Relaxed structures: I4/mcm Co2B(110) on Fm-3m KI(100)

5 cells of Co2B(110) on 3 of KI(100), with [1-10] along [001]; the film is strained by +0.9% and −0.9% in the plane and +0.0% along its normal. The learned potential PET-MAD placed the film on the substrate, for up to three pairs of terminations. DFT then relaxed up to 6 Å on each side of the interface, with the rest of the substrate held and the rest of the film rigid, and the same atoms of each slab alone.

The interface (40 B, 80 Co, 18 I and 18 K atoms), relaxed in r2SCAN+rVV10:
156
Lattice="4.9589 4.9589 0 -9.9177 4.9589 0 0 0 46.08" pbc="T T F"
I 0.001 0.001 6.601
K -2.477 2.482 6.635
K 2.482 2.482 6.635
I -4.957 4.96 6.601
I 0.001 4.96 6.601
K -2.477 7.441 6.635
I -2.483 2.48 10.123
I 2.476 2.48 10.123
K -9.906 4.968 10.107
K -4.947 4.968 10.107
K 0.012 4.968 10.107
I -2.483 7.439 10.123
I 0 0 13.621
K -2.479 2.479 13.621
K 2.479 2.479 13.621
I -4.959 4.959 13.621
I 0 4.959 13.621
K -2.479 7.438 13.621
K 0 0 17.127
I -2.479 2.479 17.127
I 2.479 2.479 17.127
K -4.959 4.959 17.127
K 0 4.959 17.127
I -2.479 7.438 17.127
K -2.556 2.372 20.639
I -0.076 4.853 20.644
I -9.834 4.992 20.566
I -4.902 5.008 20.566
K 2.542 2.542 20.654
K -2.392 7.466 20.652
K -9.646 5.11 23.969
K -4.703 5.13 23.968
I -2.78 2.076 24.153
I 2.722 2.77 24.235
K -0.33 4.528 24.155
I -2.086 7.584 24.233
Co -0.032 1.805 26.842
Co -2.312 2.538 26.758
Co 1.629 3.444 26.808
Co -7.019 3.854 26.761
Co -3.048 4.82 26.841
Co -1.405 6.479 26.81
Co -5.955 7.75 26.762
Co -5.329 5.464 26.929
Co 0.991 5.841 26.881
Co -4.345 9.441 26.93
Co -0.702 4.149 27.735
Co -7.67 6.098 27.827
Co -3.713 7.096 27.823
Co -4.667 3.188 27.895
Co 3.297 5.141 27.895
B -1.237 2.179 28.52
B 2.783 3.151 28.479
B -2.671 3.612 28.52
B -8.091 4.077 28.529
B 1.33 4.614 28.454
B -0.236 6.18 28.455
B -5.732 6.677 28.531
B -1.7 7.635 28.478
B 0.262 0.696 28.565
B -4.155 5.111 28.564
Co -3.184 1.665 29.059
Co 0.784 2.682 29.089
Co -6.168 4.642 29.109
Co -2.168 5.635 29.089
Co -5.166 8.599 29.108
Co -0.87 1.019 30.24
Co -1.526 3.324 30.226
Co -3.831 3.98 30.24
Co 2.438 4.307 30.226
Co 0.145 4.995 30.2
Co -8.474 5.295 30.224
Co -4.514 6.293 30.224
Co -6.827 6.963 30.24
Co -0.543 7.289 30.226
Co -2.846 7.941 30.239
Co -3.182 1.668 31.409
Co 0.787 2.667 31.408
Co -6.156 4.647 31.421
Co -2.183 5.638 31.408
Co -5.162 8.611 31.42
B 0.291 0.678 31.977
B -1.197 2.166 31.977
B 2.77 3.158 31.977
B -2.684 3.654 31.977
B -8.139 4.149 31.977
B 1.283 4.645 31.977
B -4.172 5.141 31.977
B -0.205 6.133 31.977
B -5.66 6.629 31.977
B -1.692 7.621 31.977
Co -4.668 3.158 32.544
Co -0.701 4.149 32.544
Co 3.266 5.141 32.544
Co -7.643 6.133 32.544
Co -3.676 7.125 32.544
Co -0.048 1.826 33.714
Co -2.345 2.505 33.714
Co 1.622 3.497 33.714
Co -6.991 3.81 33.714
Co -3.024 4.802 33.714
Co -5.32 5.481 33.714
Co 0.943 5.793 33.714
Co -1.353 6.472 33.714
Co -5.999 7.777 33.714
Co -4.328 9.448 33.714
Co -4.668 3.158 34.884
Co -0.701 4.149 34.884
Co 3.266 5.141 34.884
Co -7.643 6.133 34.884
Co -3.676 7.125 34.884
B 0.291 0.678 35.451
B -1.197 2.166 35.451
B 2.77 3.158 35.451
B -2.684 3.654 35.451
B -8.139 4.149 35.451
B 1.283 4.645 35.451
B -4.172 5.141 35.451
B -0.205 6.133 35.451
B -5.66 6.629 35.451
B -1.692 7.621 35.451
Co -3.18 1.67 36.017
Co 0.787 2.662 36.017
Co -6.155 4.645 36.017
Co -2.188 5.637 36.017
Co -5.164 8.612 36.017
Co -0.857 1.018 37.187
Co -1.536 3.314 37.187
Co -3.832 3.993 37.187
Co 2.431 4.306 37.187
Co 0.135 4.985 37.187
Co -8.478 5.298 37.187
Co -4.511 6.289 37.187
Co -6.808 6.968 37.187
Co -0.544 7.281 37.187
Co -2.841 7.96 37.187
Co -3.18 1.67 38.358
Co 0.787 2.662 38.358
Co -6.155 4.645 38.358
Co -2.188 5.637 38.358
Co -5.164 8.612 38.358
B 0.291 0.678 38.924
B -1.197 2.166 38.924
B 2.77 3.158 38.924
B -2.684 3.654 38.924
B -8.139 4.149 38.924
B 1.283 4.645 38.924
B -4.172 5.141 38.924
B -0.205 6.133 38.924
B -5.66 6.629 38.924
B -1.692 7.621 38.924
Co -4.668 3.158 39.49
Co -0.701 4.149 39.49
Co 3.266 5.141 39.49
Co -7.643 6.133 39.49
Co -3.676 7.125 39.49

The strained slab of I4/mcm Co2B(110) alone (40 B and 80 Co atoms), relaxed in r2SCAN+rVV10:
120
Lattice="4.9589 4.9589 0 -9.9177 4.9589 0 0 0 25.92" pbc="T T F"
Co -0.027 1.849 6.693
Co -2.357 2.493 6.693
Co 1.611 3.485 6.693
Co -6.969 3.833 6.693
Co -3.002 4.825 6.693
Co -5.332 5.468 6.693
Co 0.965 5.816 6.693
Co -1.365 6.46 6.693
Co -5.977 7.8 6.693
Co -4.34 9.436 6.693
Co -4.663 3.163 7.617
Co -0.696 4.155 7.617
Co 3.272 5.147 7.617
Co -7.638 6.138 7.617
Co -3.671 7.13 7.617
B 0.296 0.683 8.35
B -1.192 2.171 8.35
B 2.775 3.163 8.35
B -2.679 3.659 8.35
B -8.134 4.155 8.35
B 1.288 4.651 8.35
B -4.167 5.147 8.35
B -0.2 6.138 8.35
B -5.654 6.634 8.35
B -1.687 7.626 8.35
Co -3.175 1.675 8.917
Co 0.792 2.667 8.917
Co -6.15 4.651 8.917
Co -2.183 5.642 8.917
Co -5.159 8.618 8.917
Co -0.855 1.02 10.062
Co -1.528 3.323 10.062
Co -3.831 3.995 10.062
Co 2.439 4.314 10.062
Co 0.136 4.987 10.062
Co -8.47 5.306 10.062
Co -4.503 6.298 10.062
Co -6.806 6.971 10.062
Co -0.536 7.29 10.062
Co -2.839 7.962 10.062
Co -3.175 1.675 11.247
Co 0.792 2.667 11.247
Co -6.15 4.651 11.247
Co -2.183 5.643 11.247
Co -5.159 8.618 11.247
B 0.296 0.684 11.809
B -1.192 2.171 11.809
B 2.775 3.163 11.809
B -2.679 3.659 11.809
B -8.134 4.155 11.809
B 1.288 4.651 11.809
B -4.167 5.147 11.809
B -0.2 6.138 11.809
B -5.654 6.634 11.809
B -1.687 7.626 11.809
Co -4.663 3.163 12.375
Co -0.696 4.155 12.375
Co 3.271 5.147 12.375
Co -7.638 6.138 12.375
Co -3.671 7.13 12.375
Co -0.043 1.832 13.545
Co -2.34 2.511 13.545
Co 1.627 3.503 13.545
Co -6.986 3.815 13.545
Co -3.019 4.807 13.545
Co -5.315 5.486 13.545
Co 0.948 5.799 13.545
Co -1.348 6.478 13.545
Co -5.994 7.782 13.545
Co -4.323 9.453 13.545
Co -4.663 3.163 14.715
Co -0.696 4.155 14.715
Co 3.271 5.147 14.715
Co -7.638 6.138 14.715
Co -3.671 7.13 14.715
B 0.296 0.684 15.282
B -1.192 2.171 15.282
B 2.775 3.163 15.282
B -2.679 3.659 15.282
B -8.134 4.155 15.282
B 1.288 4.651 15.282
B -4.167 5.147 15.282
B -0.2 6.138 15.282
B -5.654 6.634 15.282
B -1.687 7.626 15.282
Co -3.175 1.675 15.848
Co 0.792 2.667 15.848
Co -6.15 4.651 15.848
Co -2.183 5.643 15.848
Co -5.159 8.618 15.848
Co -0.852 1.023 17.018
Co -1.531 3.32 17.018
Co -3.827 3.998 17.018
Co 2.436 4.311 17.018
Co 0.14 4.99 17.018
Co -8.473 5.303 17.018
Co -4.506 6.295 17.018
Co -6.803 6.974 17.018
Co -0.539 7.287 17.018
Co -2.836 7.966 17.018
Co -3.175 1.675 18.189
Co 0.792 2.667 18.189
Co -6.15 4.651 18.189
Co -2.183 5.643 18.189
Co -5.159 8.618 18.189
B 0.296 0.684 18.755
B -1.192 2.171 18.755
B 2.775 3.163 18.755
B -2.679 3.659 18.755
B -8.134 4.155 18.755
B 1.288 4.651 18.755
B -4.167 5.147 18.755
B -0.2 6.138 18.755
B -5.654 6.634 18.755
B -1.687 7.626 18.755
Co -4.663 3.163 19.321
Co -0.696 4.155 19.321
Co 3.271 5.147 19.321
Co -7.638 6.138 19.321
Co -3.671 7.13 19.321

The interface (40 B, 80 Co, 18 I and 18 K atoms), relaxed in r2SCAN+rVV10:
156
Lattice="4.9589 4.9589 0 -9.9177 4.9589 0 0 0 46.08" pbc="T T F"
I 0.001 0.001 6.596
K -2.477 2.482 6.631
K 2.482 2.482 6.631
I -4.957 4.96 6.596
I 0.001 4.96 6.596
K -2.477 7.441 6.631
I -2.483 2.48 10.119
I 2.476 2.48 10.119
K -9.906 4.968 10.103
K -4.947 4.968 10.103
K 0.012 4.968 10.103
I -2.483 7.439 10.119
I 0 0 13.616
K -2.479 2.479 13.616
K 2.479 2.479 13.616
I -4.959 4.959 13.616
I 0 4.959 13.616
K -2.479 7.438 13.616
K 0 0 17.123
I -2.479 2.479 17.123
I 2.479 2.479 17.123
K -4.959 4.959 17.123
K 0 4.959 17.123
I -2.479 7.438 17.123
K -2.47 2.437 20.642
I -4.955 4.924 20.627
I -0.032 4.957 20.595
K -7.457 7.415 20.585
K -2.515 7.443 20.625
I -4.975 9.892 20.627
I 2.417 2.468 24.031
K 0.007 4.926 24.047
K -5.079 5.039 24.106
I -2.347 2.298 24.176
I -2.612 7.514 24.154
K -4.959 9.855 24.199
Co -7.426 7.294 26.709
Co -3.418 8.243 26.745
Co -1.519 1.385 26.753
Co -4.434 4.292 26.962
Co -0.495 5.31 26.976
B 0.492 1.832 27.312
B -6.379 3.774 27.347
B 2.976 4.337 27.312
B -7.929 5.3 27.305
B -3.919 6.242 27.344
B -5.426 7.777 27.306
B -1.012 3.365 27.356
B -2.466 4.807 27.366
B 1.453 5.828 27.35
B 0.013 7.28 27.364
Co 1.011 3.804 27.846
Co -5.949 5.803 27.829
Co -4.953 9.765 27.777
Co -2.96 2.818 27.941
Co -1.977 6.794 27.93
Co -0.645 2.163 29.035
Co -7.589 4.15 29.022
Co 2.653 5.464 29.037
Co -8.256 6.456 29.012
Co -4.29 7.447 29.025
Co -6.595 8.117 29.008
Co -5.285 3.476 29.123
Co -1.319 4.467 29.128
Co -3.618 5.144 29.122
Co 0.35 6.135 29.128
Co 1.009 3.808 30.201
Co -5.944 5.802 30.192
Co -1.977 6.793 30.249
Co -4.947 9.764 30.16
Co -2.96 2.818 30.255
B 0.513 1.822 30.775
B -0.963 3.296 30.809
B -6.459 3.833 30.804
B 2.995 4.303 30.774
B -2.47 4.806 30.834
B -7.927 5.303 30.771
B 1.521 5.779 30.809
B -3.973 6.315 30.805
B 0.01 7.285 30.834
B -5.446 7.786 30.771
Co -1.462 1.32 31.362
Co -4.461 4.319 31.377
Co -0.477 5.294 31.378
Co -7.425 7.284 31.353
Co -3.472 8.29 31.36
Co -3.799 1.986 32.533
Co 0.168 2.978 32.533
Co -2.128 3.657 32.533
Co 1.839 4.649 32.533
Co -6.774 4.962 32.533
Co -9.071 5.641 32.533
Co -2.807 5.954 32.533
Co -5.104 6.632 32.533
Co -1.137 7.624 32.533
Co -5.782 8.929 32.533
Co -1.476 1.334 33.703
Co -4.451 4.309 33.703
Co -0.484 5.301 33.703
Co -7.427 7.285 33.703
Co -3.46 8.277 33.703
B 0.508 1.83 34.27
B -0.98 3.318 34.27
B -6.435 3.813 34.27
B 2.987 4.309 34.27
B -2.468 4.805 34.27
B -7.922 5.301 34.27
B 1.499 5.797 34.27
B -3.955 6.293 34.27
B 0.012 7.285 34.27
B -5.443 7.781 34.27
Co -2.964 2.822 34.836
Co 1.003 3.814 34.836
Co -5.939 5.797 34.836
Co -1.972 6.789 34.836
Co -4.947 9.764 34.836
Co -0.641 2.169 36.007
Co -5.287 3.474 36.007
Co -7.583 4.153 36.007
Co -1.32 4.466 36.007
Co -3.616 5.145 36.007
Co 2.648 5.458 36.007
Co 0.351 6.136 36.007
Co -8.262 6.449 36.007
Co -4.295 7.441 36.007
Co -6.591 8.12 36.007
Co -2.964 2.822 37.177
Co 1.003 3.814 37.177
Co -5.939 5.797 37.177
Co -1.972 6.789 37.177
Co -4.947 9.764 37.177
B 0.508 1.83 37.743
B -0.98 3.318 37.743
B -6.435 3.813 37.743
B 2.987 4.309 37.743
B -2.468 4.805 37.743
B -7.922 5.301 37.743
B 1.499 5.797 37.743
B -3.955 6.293 37.743
B 0.012 7.285 37.743
B -5.443 7.781 37.743
Co -1.476 1.334 38.31
Co -4.451 4.309 38.31
Co -0.484 5.301 38.31
Co -7.427 7.285 38.31
Co -3.46 8.277 38.31
Co -3.799 1.986 39.48
Co 0.168 2.978 39.48
Co -2.128 3.657 39.48
Co 1.839 4.649 39.48
Co -6.774 4.962 39.48
Co -9.071 5.641 39.48
Co -2.807 5.954 39.48
Co -5.104 6.632 39.48
Co -1.137 7.624 39.48
Co -5.782 8.929 39.48

The strained slab of I4/mcm Co2B(110) alone (40 B and 80 Co atoms), relaxed in r2SCAN+rVV10:
120
Lattice="4.9589 4.9589 0 -9.9177 4.9589 0 0 0 25.92" pbc="T T F"
Co -1.464 1.322 6.654
Co -4.439 4.297 6.654
Co -0.472 5.289 6.654
Co -7.414 7.273 6.654
Co -3.447 8.264 6.654
B 0.513 1.826 7.183
B -0.976 3.313 7.184
B -6.429 3.809 7.183
B 2.991 4.305 7.184
B -2.462 4.801 7.183
B -7.918 5.297 7.184
B 1.505 5.793 7.183
B -3.951 6.288 7.184
B 0.016 7.28 7.184
B -5.438 7.777 7.183
Co -2.956 2.815 7.698
Co 1.011 3.807 7.698
Co -5.932 5.79 7.698
Co -1.964 6.782 7.698
Co -4.94 9.758 7.698
Co -0.638 2.166 8.905
Co -5.283 3.472 8.905
Co -7.58 4.149 8.905
Co -1.316 4.464 8.905
Co -3.613 5.141 8.905
Co 2.651 5.456 8.905
Co 0.354 6.133 8.905
Co -8.258 6.448 8.905
Co -4.291 7.439 8.905
Co -6.589 8.116 8.905
Co -2.965 2.824 10.048
Co 1.002 3.816 10.048
Co -5.94 5.799 10.048
Co -1.973 6.791 10.048
Co -4.949 9.766 10.048
B 0.508 1.829 10.643
B -0.979 3.318 10.642
B -6.434 3.813 10.643
B 2.988 4.31 10.642
B -2.467 4.804 10.643
B -7.921 5.301 10.642
B 1.5 5.796 10.643
B -3.955 6.293 10.642
B 0.013 7.285 10.642
B -5.443 7.78 10.643
Co -1.477 1.336 11.206
Co -4.453 4.311 11.206
Co -0.486 5.303 11.206
Co -7.428 7.286 11.206
Co -3.461 8.278 11.206
Co -3.796 1.984 12.375
Co 0.171 2.976 12.375
Co -2.126 3.655 12.375
Co 1.842 4.646 12.375
Co -6.771 4.959 12.375
Co -9.068 5.638 12.375
Co -2.804 5.951 12.375
Co -5.101 6.63 12.375
Co -1.134 7.622 12.375
Co -5.78 8.926 12.375
Co -1.473 1.331 13.545
Co -4.448 4.307 13.545
Co -0.481 5.299 13.545
Co -7.424 7.282 13.545
Co -3.457 8.274 13.545
B 0.51 1.827 14.111
B -0.977 3.315 14.111
B -6.432 3.811 14.111
B 2.99 4.307 14.111
B -2.465 4.803 14.111
B -7.92 5.299 14.111
B 1.502 5.794 14.111
B -3.953 6.29 14.111
B 0.014 7.282 14.111
B -5.44 7.778 14.111
Co -2.961 2.819 14.678
Co 1.006 3.811 14.678
Co -5.936 5.794 14.678
Co -1.969 6.786 14.678
Co -4.944 9.761 14.678
Co -0.638 2.167 15.848
Co -5.284 3.471 15.848
Co -7.58 4.15 15.848
Co -1.317 4.463 15.848
Co -3.613 5.142 15.848
Co 2.65 5.455 15.848
Co 0.354 6.134 15.848
Co -8.259 6.447 15.848
Co -4.292 7.438 15.848
Co -6.588 8.117 15.848
Co -2.961 2.819 17.018
Co 1.006 3.811 17.018
Co -5.936 5.794 17.018
Co -1.969 6.786 17.018
Co -4.944 9.761 17.018
B 0.51 1.827 17.585
B -0.977 3.315 17.585
B -6.432 3.811 17.585
B 2.99 4.307 17.585
B -2.465 4.803 17.585
B -7.92 5.299 17.585
B 1.502 5.794 17.585
B -3.953 6.29 17.585
B 0.014 7.282 17.585
B -5.44 7.778 17.585
Co -1.473 1.331 18.151
Co -4.448 4.307 18.151
Co -0.481 5.299 18.151
Co -7.424 7.282 18.151
Co -3.457 8.274 18.151
Co -3.796 1.984 19.321
Co 0.171 2.976 19.321
Co -2.126 3.655 19.321
Co 1.842 4.646 19.321
Co -6.771 4.959 19.321
Co -9.068 5.638 19.321
Co -2.804 5.951 19.321
Co -5.101 6.63 19.321
Co -1.134 7.622 19.321
Co -5.78 8.926 19.321
